Relaxed point defects in Sc3Zr5N8 (R-3m)

Each is one defect in a periodic cell, named by the atoms that it adds and removes. Nearby atoms may have rearranged, and its site needn't be the most stable one. Unless it was free, the lattice is the bulk crystal's, which may come from another functional.

O in place of one N atom (N47OSc18Zr30), relaxed in r2SCAN:
96
Lattice="3.2167 -9.2858 5.2635 -6.4334 -7.4287 -5.2635 6.4334 -7.4287 -5.2635" pbc="T T T"
N 0.002 -13.015 -9.187
Sc 1.648 -13.906 -7.928
Sc -3.214 -11.137 -7.888
Zr 0.003 -11.144 -7.894
Sc 3.219 -11.134 -7.887
N 1.597 -17.636 -6.59
O 0.003 -14.856 -6.593
N 3.207 -14.846 -6.59
N -1.608 -12.087 -6.591
N 1.613 -12.085 -6.591
Zr 1.617 -21.355 -5.265
Zr 0.003 -18.567 -5.263
Zr 3.218 -18.575 -5.266
Zr -3.211 -13.001 -5.263
Zr 3.216 -13.001 -5.263
Zr -4.819 -10.211 -5.265
Zr -1.608 -10.211 -5.266
Zr 1.613 -10.212 -5.265
Zr 4.825 -10.211 -5.264
Zr -6.43 -7.426 -5.261
Zr -3.213 -7.437 -5.264
Zr 0.002 -7.428 -5.263
Zr 3.219 -7.439 -5.266
Zr 1.657 -15.811 -5.232
Zr 0.003 -12.942 -5.231
N 1.605 -19.496 -3.938
N 4.836 -19.494 -3.939
N 0.003 -16.713 -3.944
N 3.212 -16.707 -3.942
N -1.607 -13.927 -3.944
N 1.611 -13.927 -3.942
N 4.826 -13.926 -3.937
N 0.003 -11.15 -3.939
N -3.214 -11.148 -3.939
N 3.219 -11.148 -3.938
N 6.436 -11.138 -3.935
N 1.603 -8.35 -3.939
N -4.835 -8.347 -3.924
N -1.598 -8.349 -3.936
N 4.841 -8.347 -3.926
N -3.217 -5.572 -3.94
N 0.003 -5.576 -3.939
N 3.223 -5.572 -3.939
Sc 6.436 -9.327 -2.666
Sc 4.791 -6.477 -2.663
Sc -1.602 -17.645 -2.628
Sc 1.607 -17.644 -2.626
Sc 4.823 -17.639 -2.637
Sc -3.215 -14.851 -2.628
Zr 0.002 -14.857 -2.633
Sc 3.22 -14.85 -2.625
Zr 6.437 -14.856 -2.631
Sc -4.82 -12.072 -2.626
Sc -1.609 -12.072 -2.626
Sc 1.614 -12.071 -2.627
Sc 4.825 -12.071 -2.628
Zr -3.217 -9.283 -2.628
Sc 0.003 -9.295 -2.643
Zr 3.222 -9.284 -2.627
Sc -1.601 -6.502 -2.627
Sc 1.606 -6.501 -2.626
N 0.002 -18.57 -1.324
N 3.221 -18.561 -1.324
N 6.436 -18.569 -1.323
N -1.611 -15.787 -1.325
N 1.618 -15.789 -1.323
N 4.822 -15.788 -1.324
N 8.048 -15.786 -1.325
N -3.214 -13 -1.322
N 0.004 -12.991 -1.324
N 3.219 -13.003 -1.315
N 6.435 -12.994 -1.325
N -1.597 -10.216 -1.323
N 1.601 -10.219 -1.323
N 4.843 -10.208 -1.326
N 0.002 -7.425 -1.318
N 3.232 -7.417 -1.327
N -1.61 -4.645 -1.327
N 1.616 -4.646 -1.326
Zr -1.613 -13.923 0
Zr 1.605 -13.929 0.005
Zr 4.836 -13.931 0.005
Zr 0.002 -11.141 0.001
Zr 3.22 -11.146 -0.005
Zr -1.599 -8.354 -0.005
Zr 1.605 -8.353 -0.005
Zr 4.781 -8.381 0.032
Zr 0.002 -5.554 0.007
N 1.605 -12.067 1.326
N 4.832 -12.069 1.328
N 0.002 -9.291 1.327
N 3.227 -9.28 1.322
N 1.614 -6.496 1.325
Zr 3.219 -12.997 2.632
Sc 1.616 -10.21 2.625
N 3.218 -11.136 3.939

Cu in place of one Sc atom (CuN48Sc17Zr30), relaxed in r2SCAN:
96
Lattice="3.2167 -9.2858 5.2635 -6.4334 -7.4287 -5.2635 6.4334 -7.4287 -5.2635" pbc="T T T"
N -0.001 -13.012 -9.2
Sc 1.6 -13.931 -7.883
Sc -3.216 -11.139 -7.89
Sc 3.214 -11.143 -7.895
N 1.607 -17.647 -6.581
N 0.002 -14.858 -6.574
N 3.213 -14.854 -6.576
N -1.623 -12.068 -6.602
N 1.613 -12.077 -6.584
Zr 0.006 -18.57 -5.262
Zr 3.218 -18.604 -5.279
Zr -1.603 -15.775 -5.264
Zr -0.028 -12.983 -5.283
Zr -1.616 -10.204 -5.268
Zr 1.607 -10.213 -5.265
Zr 4.826 -10.225 -5.265
Zr 6.432 -7.434 -5.262
Zr 1.631 -15.778 -5.225
Zr 4.801 -15.787 -5.233
Zr 3.207 -13.018 -5.239
Zr -3.246 -7.449 -5.247
Zr 3.237 -7.446 -5.249
N 3.212 -16.795 -4.023
N 1.544 -13.902 -3.998
N 4.864 -13.904 -3.989
N 0.001 -5.577 -3.95
N 1.602 -19.496 -3.944
N 4.832 -19.501 -3.94
N 0.009 -16.716 -3.936
N -1.606 -13.926 -3.941
N -3.218 -11.151 -3.94
N 3.216 -11.16 -3.933
N -0.002 -11.141 -3.947
N 6.432 -11.147 -3.94
N -4.84 -8.362 -3.923
N -1.605 -8.35 -3.941
N 4.83 -8.359 -3.931
N 1.598 -8.35 -3.947
N -3.212 -5.572 -3.949
Zr 3.216 -20.419 -2.644
Sc -1.602 -17.638 -2.625
Sc 1.628 -17.609 -2.635
Sc 4.803 -17.62 -2.639
Sc -3.21 -14.862 -2.635
Zr 0.04 -14.861 -2.631
Zr 6.428 -14.861 -2.636
Sc -1.601 -12.081 -2.641
Sc 1.618 -12.099 -2.64
Sc 4.825 -12.07 -2.633
Zr -3.218 -9.293 -2.621
Sc 0 -9.288 -2.634
Zr 3.212 -9.293 -2.624
Sc 6.432 -9.284 -2.633
Sc -1.61 -6.502 -2.629
Sc 1.609 -6.504 -2.642
Sc 4.822 -6.499 -2.634
Cu 3.598 -14.585 -2.455
N -0.003 -18.57 -1.322
N 3.214 -18.554 -1.333
N 6.431 -18.574 -1.322
N -1.607 -15.791 -1.326
N 1.543 -15.823 -1.27
N 4.866 -15.825 -1.281
N 8.04 -15.792 -1.329
N -3.213 -13.013 -1.329
N 0.011 -13.002 -1.332
N 6.43 -12.997 -1.326
N 3.207 -12.933 -1.263
N -1.605 -10.216 -1.324
N 1.601 -10.219 -1.328
N 4.832 -10.219 -1.319
N -0.008 -7.432 -1.313
N 3.216 -7.421 -1.328
N -1.619 -4.653 -1.32
N 1.613 -4.645 -1.336
Zr 3.205 -16.7 -0.028
Zr -1.603 -13.942 -0.004
Zr 1.618 -13.946 -0.031
Zr 4.824 -13.932 -0.005
Zr 8.043 -13.94 -0.004
Zr 0 -11.145 -0.002
Zr 3.216 -11.117 0.009
Zr 1.6 -8.349 -0.001
Zr 0.02 -5.556 -0.014
Zr 3.211 -5.571 -0.004
Zr 1.604 -2.788 0.002
N 6.427 -14.857 1.311
N 1.606 -12.076 1.32
N 4.827 -12.069 1.317
N -0.009 -9.289 1.331
N 3.216 -9.287 1.319
N 1.607 -6.499 1.327
Zr 3.212 -12.997 2.625
Sc 1.6 -10.212 2.638
Sc 1.606 -4.652 2.625
N 3.215 -11.138 3.937

Cu in place of one Zr atom (CuN48Sc18Zr29), relaxed in r2SCAN:
96
Lattice="3.2167 -9.2858 5.2635 -6.4334 -7.4287 -5.2635 6.4334 -7.4287 -5.2635" pbc="T T T"
N 0.013 -13.016 -9.208
Sc 1.627 -13.947 -7.93
Zr 0.001 -11.145 -7.897
Sc 3.217 -11.128 -7.88
N 1.608 -17.644 -6.589
N -0.002 -14.853 -6.575
N 3.216 -14.848 -6.602
N -1.608 -12.076 -6.583
N 1.609 -12.077 -6.586
N -3.221 -9.387 -6.628
Zr 0 -18.576 -5.25
Zr 3.215 -18.571 -5.263
Zr -1.61 -15.787 -5.251
Zr 1.607 -15.787 -5.261
Zr 0.001 -13.001 -5.265
Zr 3.213 -12.998 -5.274
Zr -4.794 -10.16 -5.271
Zr -1.641 -10.169 -5.278
Zr 1.602 -10.209 -5.259
Zr 4.83 -10.208 -5.257
Zr -0.022 -7.433 -5.266
Zr 3.222 -7.433 -5.266
Cu -2.87 -7.202 -5.071
N 3.215 -16.721 -3.951
N -0.007 -11.147 -3.956
N 6.435 -11.143 -3.954
N 1.608 -19.5 -3.945
N 4.825 -19.501 -3.948
N -0.003 -16.725 -3.923
N -1.61 -13.925 -3.938
N 1.604 -13.93 -3.936
N 4.82 -13.922 -3.943
N 3.217 -11.151 -3.937
N -3.22 -11.135 -3.948
N -4.891 -8.399 -3.905
N -1.562 -8.391 -3.908
N 1.597 -8.354 -3.941
N 4.835 -8.355 -3.94
N -0.007 -5.58 -3.943
N 3.22 -5.581 -3.95
Zr -3.226 -9.259 -2.667
Sc -1.581 -17.632 -2.588
Sc 1.579 -17.638 -2.596
Sc 4.818 -17.637 -2.628
Zr -0.011 -14.888 -2.597
Zr 6.432 -14.858 -2.637
Sc 3.232 -14.85 -2.648
Sc -1.61 -12.069 -2.634
Sc 1.609 -12.083 -2.63
Sc 4.822 -12.073 -2.631
Sc 8.036 -12.06 -2.638
Sc 0.015 -9.293 -2.617
Zr 3.213 -9.288 -2.63
Sc 6.411 -9.298 -2.616
Sc -1.618 -6.504 -2.645
Sc 1.605 -6.508 -2.641
Sc 4.832 -6.511 -2.64
Zr 0.005 -3.712 -2.631
N 1.655 -15.759 -1.362
N -1.678 -15.748 -1.369
N 3.205 -18.558 -1.323
N 6.433 -18.571 -1.321
N 4.815 -15.792 -1.325
N 8.051 -15.789 -1.325
N -3.213 -12.994 -1.311
N 0.002 -13.008 -1.317
N 3.212 -13.002 -1.311
N 6.432 -12.994 -1.329
N -1.612 -10.217 -1.329
N 1.602 -10.225 -1.323
N 4.825 -10.224 -1.318
N -0.001 -7.426 -1.32
N 3.217 -7.425 -1.324
N -1.609 -4.642 -1.325
N 1.608 -4.644 -1.322
Zr -3.165 -16.715 -0.003
Zr -1.589 -13.979 -0.004
Zr 1.595 -13.955 0.001
Zr 4.825 -13.937 -0.006
Zr 8.047 -13.938 -0.008
Zr -0.004 -11.149 0.005
Zr 3.218 -11.134 0
Zr -1.611 -8.36 -0.011
Zr 1.605 -8.357 -0.002
Zr -0.001 -5.574 0.003
Zr 3.217 -5.564 -0.009
N 1.608 -12.073 1.321
N 4.825 -12.072 1.322
N -0.002 -9.293 1.323
N 3.215 -9.288 1.317
N 1.609 -6.487 1.318
N -0.006 -14.781 1.357
Sc 6.434 -13.023 2.612
Sc 1.615 -10.208 2.638
Sc 3.193 -7.42 2.611
N 3.229 -11.132 3.942

Cu in place of one N atom (CuN47Sc18Zr30), relaxed in r2SCAN:
96
Lattice="3.2167 -9.2858 5.2635 -6.4334 -7.4287 -5.2635 6.4334 -7.4287 -5.2635" pbc="T T T"
Zr -0.004 -14.853 -10.497
Sc 1.737 -13.856 -7.986
Zr 0.003 -11.171 -7.882
Cu 0 -14.858 -6.669
N 1.619 -17.695 -6.593
N 3.268 -14.842 -6.597
N -1.645 -12.035 -6.597
N 1.647 -12.035 -6.591
N 0.002 -9.281 -6.577
Zr 1.611 -21.351 -5.271
Zr 3.217 -18.564 -5.266
Zr -0.009 -18.543 -5.271
Zr -3.192 -13.023 -5.273
Zr 3.191 -13.025 -5.273
Zr -4.816 -10.214 -5.268
Zr -1.608 -10.219 -5.261
Zr 1.604 -10.217 -5.261
Zr 4.818 -10.214 -5.269
Zr -3.21 -7.443 -5.266
Zr 3.211 -7.438 -5.269
Zr 1.694 -15.838 -5.19
Zr -0.005 -12.901 -5.192
N 3.217 -22.261 -3.976
N 6.431 -11.185 -3.968
N -4.807 -8.367 -3.976
N 4.805 -8.374 -3.972
N 1.609 -19.498 -3.944
N 4.829 -19.501 -3.941
N 0.001 -16.746 -3.897
N 3.247 -16.736 -3.905
N -1.633 -13.915 -3.896
N 1.634 -13.911 -3.899
N 4.828 -13.927 -3.942
N -3.217 -11.145 -3.942
N 0.003 -11.105 -3.905
N 3.216 -11.144 -3.945
N -1.601 -8.352 -3.941
N 1.603 -8.356 -3.939
N 0 -5.576 -3.939
Zr 0.006 -14.856 -2.66
Sc 6.437 -9.434 -2.722
Sc 4.696 -6.424 -2.721
Sc -0.007 -20.411 -2.623
Sc 6.44 -20.412 -2.623
Sc 1.607 -17.65 -2.622
Sc -1.608 -17.646 -2.621
Sc 4.823 -17.648 -2.628
Sc 3.22 -14.856 -2.628
Zr 6.427 -14.869 -2.628
Sc -4.813 -12.085 -2.629
Sc -1.612 -12.068 -2.625
Sc 1.613 -12.068 -2.626
Sc 4.812 -12.086 -2.629
Zr -3.236 -9.268 -2.611
Sc -0.003 -9.286 -2.631
Zr 3.236 -9.269 -2.607
Sc -1.591 -6.503 -2.629
Sc 1.592 -6.501 -2.628
N 0 -18.568 -1.32
N 6.434 -18.569 -1.319
N -1.611 -15.788 -1.316
N 1.613 -15.789 -1.323
N 4.818 -15.789 -1.325
N 8.046 -15.787 -1.318
N -3.216 -13.002 -1.313
N 0.001 -12.987 -1.324
N 3.216 -13.001 -1.315
N 6.433 -12.996 -1.33
N 4.814 -10.264 -1.336
N -1.599 -10.219 -1.319
N 1.6 -10.217 -1.323
N 0 -7.43 -1.314
N 3.166 -7.412 -1.332
N -1.605 -4.646 -1.32
N 1.604 -4.645 -1.323
N -0.001 -1.859 -1.316
Zr 3.222 -16.7 0
Zr -1.613 -13.92 -0.008
Zr 1.61 -13.924 -0.003
Zr 4.826 -13.926 -0.002
Zr 0.01 -11.139 0.008
Zr 3.216 -11.137 -0.001
Zr -1.609 -8.361 -0.001
Zr 1.609 -8.357 0.002
Zr 0.005 -5.572 0.001
Zr 4.739 -8.406 0.078
N 0.033 -14.837 1.291
N 6.399 -14.834 1.296
N 1.601 -12.069 1.327
N 4.828 -12.066 1.324
N 0 -9.294 1.332
N 1.605 -6.5 1.324
N 3.186 -9.304 1.359
Zr 3.213 -13.001 2.613
Sc 1.611 -10.214 2.636
Sc 3.213 -7.426 2.636
